Relaxed structures: amorphous Zn50W20Ge15Mg15 oxide

A learned potential made each cell by melting and quenching, and DFT then relaxed it at 0 K.

A cell of the glass, with its volume free (Ge6Mg6O62W8Zn20), relaxed in r2SCAN+rVV10:
102
Lattice="10.837 0 0 0 10.837 0 0 0 10.837" pbc="T T T"
O 10.741 6.135 0.122
O 9.269 8.52 0.109
Zn 9.029 5.172 0.151
O 8.711 0.804 0.257
Zn 9.678 2.492 0.338
O 6.804 9.015 0.254
O 1.901 0.211 0.354
O 5.412 5.138 0.56
O 2.285 4.769 0.655
Ge 1.996 3.027 0.767
Zn 2.645 9.308 0.834
Zn 6.994 1.852 0.878
O 0.788 8.536 1.2
O 8.149 3.464 1.349
O 0.377 2.729 1.474
O 3.467 7.627 1.453
Mg 7.788 7.619 1.468
O 4.648 9.98 1.543
Zn 8.865 10.292 1.619
O 3.242 2.459 1.829
Zn 2.408 6.15 2.028
O 8.772 5.956 2.101
Zn 5.431 5.606 2.432
Zn 4.276 0.858 2.489
O 6.057 1.738 2.537
O 6.104 7.462 2.5
Ge 4.675 8.462 2.476
Ge 8.14 4.494 2.801
O 8.789 8.783 2.838
Zn 10.56 7.95 2.873
O 2.411 10.769 2.913
O 8.536 0.912 3.024
O 0.872 6.412 3.202
Zn 0.023 2.669 3.346
O 3.749 5.371 3.348
Zn 3.211 3.552 3.432
O 6.652 4.718 3.659
O 9.316 3.817 4.034
O 5.623 10.619 4.04
W 7.029 1.005 4.058
O 3.923 8.457 4.068
O 1.385 3.821 4.187
O 0.655 9.044 4.215
W 1.508 10.569 4.404
O 0.413 1.204 4.526
O 3.792 2.004 4.458
Ge 1.116 5.477 4.649
Zn 8.034 8.904 4.678
Zn 3.853 6.72 4.828
O 6.818 2.414 5.124
O 7.825 10.759 5.405
Zn 4.723 9.626 5.523
Mg 6.194 4.26 5.591
O 10.531 5.695 5.731
O 2.796 10.628 5.666
Ge 9.355 4.362 5.768
O 2.332 5.978 5.81
O 6.507 8.417 5.769
O 9.436 8.174 5.895
O 5.14 5.896 6.132
W 3.736 1.811 6.24
O 0.024 10.503 6.545
Mg 0.169 1.574 6.593
O 7.866 4.68 6.56
O 4.52 3.393 6.693
O 4.961 0.589 6.761
O 2.082 2.121 6.852
O 10.078 3.23 6.873
Ge 5.694 7.405 6.921
O 4.191 8.303 7.025
Zn 6.939 0.234 7.149
Zn 3.463 4.999 7.23
O 1.179 8.251 7.174
W 10.275 8.953 7.229
Zn 0.758 6.377 7.464
O 7.827 1.57 8.095
Mg 8.278 3.387 8.168
O 8.835 9.617 8.24
O 1.694 4.922 8.273
Mg 2.822 8.759 8.311
O 6.541 7.051 8.428
O 2.644 10.827 8.402
O 10.088 7.424 8.639
O 6.246 9.901 8.645
O 10.772 1.409 8.701
Zn 0.433 3.535 8.758
O 4.315 5.752 8.963
O 6.653 4.104 9.118
Zn 8.924 0.509 9.172
Mg 7.988 8.162 9.377
O 0.392 9.739 9.434
W 1.373 0.473 9.502
O 9.556 3.786 9.7
O 1.837 7.558 9.684
W 6.002 5.58 9.772
O 1.824 2.458 9.941
Zn 2.542 5.735 9.878
O 3.954 9.222 9.978
W 5.545 10.034 10.279
O 7.553 6.431 10.518
W 0.104 7.817 10.46
O 5.631 0.959 10.618

A cell of the glass, with its volume free (Ge6Mg6O62W8Zn20), relaxed in r2SCAN+rVV10:
102
Lattice="10.79 0 0 0 10.79 0 0 0 10.79" pbc="T T T"
W 3.449 3.492 0.21
O 3.803 1.662 0.433
O 3.115 5.425 0.443
O 7.715 2.241 0.673
Ge 8.724 3.629 0.903
O 0.69 0.162 1.104
O 7.727 5.062 1.12
O 4.308 9.96 1.057
Zn 5.885 8.626 1.444
O 1.933 3.349 1.576
Zn 7.937 0.582 1.709
Zn 5.938 4.935 1.759
Ge 3.237 6.426 1.85
O 2.331 7.894 1.949
O 10.083 3.326 2.018
O 0.248 5.905 1.968
O 4.956 6.76 2.031
O 4.493 3.633 2.075
O 7.624 9.488 2.062
Zn 4.727 1.663 2.189
W 0.83 4.381 2.606
O 10.121 8.941 2.766
W 0.315 10.755 2.824
O 6.424 1.109 2.923
Zn 3.399 9.352 2.888
O 9.386 0.61 3.136
Zn 0.762 7.585 3.146
O 2.542 5.377 3.206
O 7.656 7.145 3.321
O 5.329 9.112 3.38
O 3.986 0.452 3.582
W 8.401 8.72 3.59
O 0.948 1.424 3.735
O 1.537 9.678 3.673
O 8.187 3.677 3.766
O 5.889 5.142 3.777
Zn 4.123 4.184 3.926
Mg 9.781 2.469 3.966
Mg 5.56 7.219 3.991
Ge 5.76 10.756 4.105
O 0.378 4.069 4.326
O 3.639 7.748 4.731
O 7.327 9.855 4.698
Zn 2.59 0.899 4.837
W 7.381 4.813 4.881
O 0.702 6.828 4.903
O 3.265 2.771 5.023
O 9.216 8.389 5.214
Mg 2.464 6.292 5.414
O 8.851 5.578 5.615
O 6.616 6.626 5.658
O 5.659 0.538 5.847
O 3.936 5.039 5.76
O 9.489 2.067 5.859
O 6.732 3.758 6.136
Mg 10.692 5.334 6.096
Zn 0.249 8.323 6.073
Ge 3.449 8.782 6.181
O 2.731 10.361 6.255
O 10.754 10.337 6.408
Zn 5.053 6.382 6.648
W 3.028 3.421 6.731
Zn 8.284 7.257 6.725
Zn 6.661 9.696 6.675
Zn 6.23 2.043 6.869
O 5.025 8.595 6.907
O 1.768 4.772 6.955
O 2.297 7.728 7.032
W 9.636 0.793 7.074
O 2.021 2.01 7.126
O 8.038 0.137 7.493
O 10.203 7.131 7.452
O 4.591 3.167 7.67
O 10.118 4.241 7.692
Mg 1.563 0.058 7.809
O 7.409 8.418 8.027
O 7.697 2.544 8.346
O 4.63 6.247 8.513
O 10.539 1.203 8.576
Ge 8.671 3.995 8.603
Zn 5.633 4.592 8.707
O 7.478 5.293 8.789
Zn 0.819 4.586 8.917
Zn 2.902 7.095 8.859
Zn 5.693 7.891 8.876
O 0.532 9.297 9.023
Ge 10.738 7.626 9.067
O 2.565 0.362 9.431
O 5.614 0.385 9.449
O 3.944 8.846 9.444
O 1.204 6.444 9.48
O 2.362 3.533 9.572
Mg 7.41 1.223 9.748
Zn 8.076 9.011 9.808
W 4.067 10.532 10.132
O 9.581 3.955 10.172
O 9.416 7.559 10.208
Zn 10.521 10.626 10.207
O 5.102 3.868 10.384
Zn 7.891 6.383 10.481
O 8.619 10.689 10.504
O 6.612 7.878 10.625

A cell of the glass, with its volume free (Ge6Mg6O62W8Zn20), relaxed in r2SCAN+rVV10:
102
Lattice="10.983 0 0 0 10.983 0 0 0 10.983" pbc="T T T"
Ge 10.326 5.155 0.19
O 2.204 8.409 0.209
O 4.407 2.026 0.26
Mg 3.643 3.954 0.327
O 0.431 6.508 0.262
O 8.793 6.039 0.583
O 8.537 0.955 0.654
Zn 1.157 10.216 0.679
O 0.215 0.926 0.864
W 6.854 5.551 0.854
W 5.293 0.722 1.044
Zn 7.764 2.626 1.111
O 10.312 9.134 1.113
O 5.312 4.57 1.199
O 2.628 5.398 1.228
Zn 0.989 2.643 1.377
O 10.55 3.944 1.387
W 2.03 7.057 1.439
O 4.191 10.477 1.706
Ge 9.778 0.828 1.886
O 6.497 6.862 2.009
O 7.597 4.23 2.214
O 6.325 1.601 2.253
O 3.521 7.598 2.488
O 1.434 9.821 2.643
O 0.787 7.268 2.731
Ge 10.844 8.995 2.827
Zn 5.759 3.473 2.953
Zn 9.383 4.096 2.967
O 9.466 2.125 3.064
O 1.269 1.984 3.185
O 3.935 2.558 3.154
O 9.96 10.66 3.228
Zn 4.989 6.543 3.271
Zn 3.23 9.432 3.266
W 2.744 1.662 4.198
O 5.496 4.886 4.249
O 9.914 8.377 4.174
O 3.559 0.061 4.386
O 9.946 5.172 4.4
Mg 10.614 1.386 4.613
O 2.716 5.94 4.752
O 4.985 7.64 4.985
Zn 8.979 9.875 4.972
Zn 3.862 4.453 5.107
O 7.602 6.618 5.26
O 2.488 8.785 5.263
O 7.066 9.518 5.26
Mg 9.77 6.892 5.391
O 7.933 3.473 5.528
O 1.384 0.963 5.558
O 2.906 2.897 5.558
Ge 9.514 4.228 5.815
W 6.531 7.916 5.815
O 9.359 0.482 5.941
O 10.605 2.908 6.017
W 2.353 7.155 5.998
O 5.976 1.299 6.081
Zn 6.495 4.666 6.085
Zn 7.903 1.695 6.292
Mg 2.245 10.419 6.35
O 0.62 6.992 6.36
O 9.113 8.406 6.744
Mg 1.359 2.624 6.842
O 4.622 4.526 6.936
O 9.539 5.523 7.026
O 0.62 9.706 7.349
O 3.29 7.066 7.518
O 3.85 10.773 7.503
W 5.437 0.639 7.643
O 1.748 4.601 7.556
O 6.261 7.549 7.584
Zn 10.099 0.914 7.71
O 7.174 4.721 7.981
Ge 3.353 4.143 8.081
Zn 0.214 5.664 8.137
W 10.18 8.921 8.102
O 6.693 10.448 8.167
O 8.432 1.834 8.321
O 3.064 2.382 8.281
O 0.621 1.706 8.482
Zn 7.919 6.391 8.487
O 5.585 1.979 8.795
Mg 4.778 6.751 8.898
Zn 8.622 3.622 8.968
O 10.917 7.531 8.955
O 9.596 10.355 9.073
Zn 5.966 3.856 9.255
O 8.417 8.039 9.381
O 10.201 4.608 9.522
O 4.143 4.801 9.528
Zn 6.647 8.878 9.462
Ge 1.974 1.689 9.573
Zn 8.066 0.545 9.769
O 4.853 8.462 9.785
Zn 3.478 9.572 10.075
O 2.32 0.063 10.191
O 6.37 6.238 10.227
O 7.401 3.785 10.595
O 1.984 2.98 10.765
O 6.306 10.894 10.778
Zn 9.634 7.829 10.934

A cell of the glass, with its volume free (Ge6Mg6O62W8Zn20), relaxed in r2SCAN+rVV10:
102
Lattice="10.752 0 0 0 10.752 0 0 0 10.752" pbc="T T T"
O 8.871 1.423 0.266
Zn 10.675 2.328 0.432
Zn 7.52 6.899 0.689
O 3.927 9.678 0.673
W 2.628 0.213 0.761
O 6.192 2.589 0.757
Zn 0.236 8.492 0.781
O 9.368 9.599 0.808
O 1.794 3.211 1.036
Mg 3.885 2.85 1.134
Zn 4.852 6.221 1.35
O 3.194 7.206 1.592
O 0.471 6.818 1.708
O 7.014 10.261 1.7
O 1.657 9.537 1.824
O 6.333 7.16 2.131
W 8.709 0.246 2.181
O 2.864 1.121 2.226
O 10.381 1.129 2.221
O 4.196 4.555 2.24
Ge 6.475 2.745 2.527
O 10.245 4.151 2.563
Ge 2.88 8.536 2.686
Zn 1.234 3.029 2.847
Zn 6.067 8.93 2.793
O 7.866 1.733 2.935
O 4.996 2.005 2.94
O 8.828 6.48 2.933
W 10.459 5.854 2.992
O 7.008 4.261 3.147
O 4.248 9.406 3.315
O 1.814 5.255 3.451
O 9.078 10.203 3.707
Mg 6.984 6.224 3.804
W 3.577 5.016 3.913
Mg 4.478 0.496 4.007
Mg 10.651 0.883 4.214
O 1.963 8.251 4.237
O 1.294 2.164 4.446
O 4.892 6.227 4.352
O 6.942 8.226 4.419
O 3.794 3.55 4.807
Zn 7.943 3.592 4.803
O 10.663 6.306 4.886
O 5.955 10.574 5.197
O 9.468 2.331 5.253
O 3.07 0.469 5.427
Ge 1.468 6.965 5.398
O 7.832 5.49 5.493
O 0.495 10.293 5.585
O 2.777 5.891 5.753
Mg 2.516 2.517 5.906
W 7.141 9.289 5.875
O 6.561 3.036 6.014
Zn 4.52 6.976 6.193
O 8.812 8.452 6.248
W 2.198 9.837 6.18
O 3.68 8.713 6.31
Zn 9.109 6.539 6.416
O 7.968 0.084 6.646
Zn 6.374 1.338 6.713
O 0.95 3.627 6.754
O 1.168 8.009 6.777
W 10.235 2.667 6.87
Zn 6.614 4.701 6.926
Zn 9.759 10.08 6.894
O 6.195 8.448 7.167
O 3.431 2.951 7.604
O 5.084 5.792 7.574
O 10.604 1.15 7.747
O 9.026 3.594 7.769
O 4.873 0.694 7.862
Zn 4.569 9.609 7.939
O 2.147 10.376 7.861
O 10.178 6.036 8.04
Zn 3.527 4.83 8.235
O 7.632 5.689 8.435
Zn 0.94 7.104 8.56
Mg 6.118 7.084 8.817
O 9.642 9.579 8.815
Ge 4.372 2.135 8.855
O 6.206 2.589 8.917
Zn 0.663 10.26 9.139
O 4.613 8.344 9.329
W 9.175 5.064 9.354
O 2.366 5.963 9.37
O 7.07 0.204 9.776
O 10.644 3.976 9.924
Zn 5.981 4.32 9.948
O 1.285 8.481 9.906
O 4.073 3.674 9.98
Ge 8.408 9.746 10.017
O 7.28 8.395 10.084
Ge 7.377 2.02 10.244
O 8.041 3.768 10.181
O 3.698 1.235 10.341
Zn 3.082 7.692 10.294
Zn 1.752 4.555 10.473
O 5.885 6.062 10.52
O 1.058 0.625 10.635
Zn 5.679 9.578 10.581
O 9.167 6.278 10.676

A cell of the glass, with its volume free (Ge6Mg6O62W8Zn20), relaxed in r2SCAN+rVV10:
102
Lattice="10.9929 0 0 0 10.9929 0 0 0 10.9929" pbc="T T T"
W 4.579 7.522 0.049
O 5.191 0.104 0.11
Zn 9.753 8.131 0.055
O 6.769 4.565 0.171
O 6.246 8.153 0.152
O 2.038 1.151 0.363
O 0.527 9.012 0.38
Zn 4.68 4.569 0.716
O 10.293 1.204 0.811
O 7.561 0.392 0.893
O 4.865 2.628 0.894
O 0.846 6.127 0.965
Zn 9.28 10.555 1.226
Zn 0.845 10.877 1.248
W 6.033 1.271 1.324
Ge 1.132 4.439 1.314
Zn 2.984 2.206 1.625
O 3.754 7.345 1.634
Mg 1.667 7.849 1.567
O 8.731 8.654 1.649
O 2.817 4.121 1.656
O 8.821 5.173 1.721
Ge 7.183 4.508 1.932
O 2.683 9.845 1.854
Zn 9.409 2.336 2.014
O 7.396 2.68 2.027
O 5.664 5.329 2.328
O 0.102 3.597 2.536
O 5.409 0.663 2.835
Zn 9.843 6.41 2.758
O 10.691 10.483 2.772
O 0.33 7.583 3.056
Ge 7.804 8.657 3.143
O 6.061 8.57 3.225
O 2.575 1.259 3.336
Zn 5.107 6.903 3.254
Ge 2.89 10.527 3.458
Ge 0.062 9.13 3.794
O 7.913 10.319 3.766
O 8.519 7.294 3.977
O 9.793 1.986 4.075
O 4.92 3.194 4.179
O 7.34 4.348 4.166
Mg 6.01 10.453 4.291
O 1.749 9.43 4.37
W 10.847 3.464 4.496
Zn 3.189 2.533 4.636
O 10.001 5.025 4.564
O 4.119 10.142 4.631
O 1.623 3.716 4.711
O 3.956 6.719 4.744
Zn 9.219 0.216 4.892
Mg 8.199 5.86 5.198
Zn 3.384 8.43 5.211
O 10.17 9.475 5.245
W 6.359 3.224 5.252
O 6.437 1.398 5.484
Zn 4.296 5.496 6.097
O 6.562 6.776 6.077
O 6.286 9.673 6.171
O 10.733 3.057 6.368
O 8.112 3.265 6.463
O 1.502 0.11 6.554
O 3.065 2.365 6.555
O 5.568 4.141 6.574
Zn 0.599 9.341 6.552
O 0.357 7.314 6.696
O 8.76 0.164 6.817
O 8.867 5.721 7.086
W 6.663 8.205 7.112
O 2.796 8.339 7.077
Mg 6.336 0.451 7.201
O 2.684 5.378 7.173
Mg 1.585 3.703 7.263
W 9.4 4.051 7.549
Ge 1.847 6.873 7.527
O 4.381 0.265 7.71
W 2.592 0.939 7.669
O 8.292 8.4 7.789
Zn 9.89 7.238 8.006
O 0.095 4.713 8.158
Zn 3.884 9.393 8.309
O 10.635 9.51 8.285
O 5.441 8.113 8.418
W 9.168 10.698 8.535
O 1.694 2.18 8.661
O 7.224 10.854 8.81
O 10.003 1.159 9.048
O 2.315 10.588 9.076
O 8.746 3.78 9.155
O 1.461 7.119 9.219
Zn 1.126 9.075 9.574
O 9.609 6.598 9.895
Mg 0.377 5.631 9.973
O 3.56 8.771 10.248
O 8.92 9.74 10.215
Zn 0.437 1.957 10.317
O 4.402 5.924 10.287
Zn 8.354 5.289 10.502
Zn 6.893 9.923 10.51
O 0.54 3.834 10.779
Zn 3.296 10.742 10.952

A cell of the glass, with its volume free (Ge6Mg6O62W8Zn20), relaxed in r2SCAN+rVV10:
102
Lattice="10.8939 0 0 0 10.8939 0 0 0 10.8939" pbc="T T T"
O 7.589 10.291 0.121
W 7.097 2.822 0.291
O 9.987 4.257 0.312
Zn 0.782 5.265 0.449
O 8.621 1.855 0.539
O 2.678 2.081 0.467
O 4.786 8.055 0.467
O 5.702 1.806 0.597
O 2.336 6.452 0.605
O 10.448 7.08 0.572
Mg 8.919 5.855 0.817
Zn 5.823 6.123 0.801
W 6.076 9.432 0.811
Mg 9.196 10.813 1.225
O 0.481 1.16 1.484
O 6.965 4.215 1.455
O 7.109 8.267 1.719
Zn 10.253 2.992 1.793
Zn 3.457 7.518 1.804
O 1.255 3.827 1.945
Zn 0.4 8.016 1.964
W 2.723 2.741 2.201
O 4.213 3.633 2.21
O 5.498 10.319 2.249
O 10.603 9.771 2.425
O 4.825 6.255 2.46
O 8.658 5.966 2.724
O 2.164 8.6 2.713
O 3.105 0.984 2.849
Mg 1.559 10.546 2.844
Zn 5.976 3.907 3.15
O 8.206 10.841 3.079
O 9.146 2.73 3.277
Mg 6.89 9.262 3.474
O 6.323 2.049 3.676
Ge 8.013 1.569 3.804
O 0.115 6.804 3.772
Zn 4.846 0.722 3.902
Zn 9.674 9.874 4.07
O 2.408 3.077 4.186
Ge 4.825 6.388 4.25
O 5.45 8.082 4.229
W 9.259 6.578 4.254
Zn 1.899 7.439 4.291
O 8.433 8.213 4.304
O 3.124 5.986 4.562
O 5.926 5.08 4.666
O 1.391 0.345 4.824
O 5.891 10.298 5.037
O 8.775 5.243 5.33
Ge 2.262 1.816 5.411
O 8.494 1.14 5.472
O 3.9 1.214 5.777
Mg 2.691 4.507 5.845
O 2.032 8.597 5.842
O 10.272 9.819 5.859
W 5.535 8.816 6.086
Zn 7.107 4.849 6.229
Ge 1.064 10.038 6.179
O 4.711 7.136 6.258
O 9.982 7.256 6.281
O 6.865 2.957 6.607
O 1.676 2.884 6.65
O 7.138 8.46 6.68
O 1.472 5.848 6.776
Zn 2.913 7.313 7.042
Zn 4.98 2.402 7.142
Mg 8.998 8.964 7.057
W 7.967 1.517 7.212
O 4.095 4.178 7.303
O 4.491 9.536 7.417
W 10.891 6.472 7.629
O 1.547 10.754 7.649
Zn 3.417 0.217 7.687
O 8.476 10.703 7.837
O 6.849 5.859 7.874
O 6.326 1.012 7.998
O 9.153 2.451 8.113
O 10.048 5.127 8.403
Zn 2.403 3.175 8.481
Zn 5.443 4.707 8.593
O 3.751 1.79 8.685
O 0.703 7.733 8.681
O 9.056 7.737 8.681
O 3.381 7.197 8.87
Ge 7.457 7.027 9.034
Zn 6.939 10.374 9.101
O 6.456 8.442 9.313
Zn 10.093 3.454 9.444
Zn 4.445 8.667 9.391
O 0.687 2.08 9.511
O 1.848 4.745 9.524
O 6.913 3.461 9.556
Ge 3.1 5.886 10.018
Zn 10.344 8.416 10.082
O 5.073 10.337 10.222
O 4.678 5.185 10.319
Zn 4.162 1.133 10.438
O 10.475 10.364 10.462
O 2.343 10.558 10.502
W 0.939 0.706 10.649
O 7.44 6.238 10.591
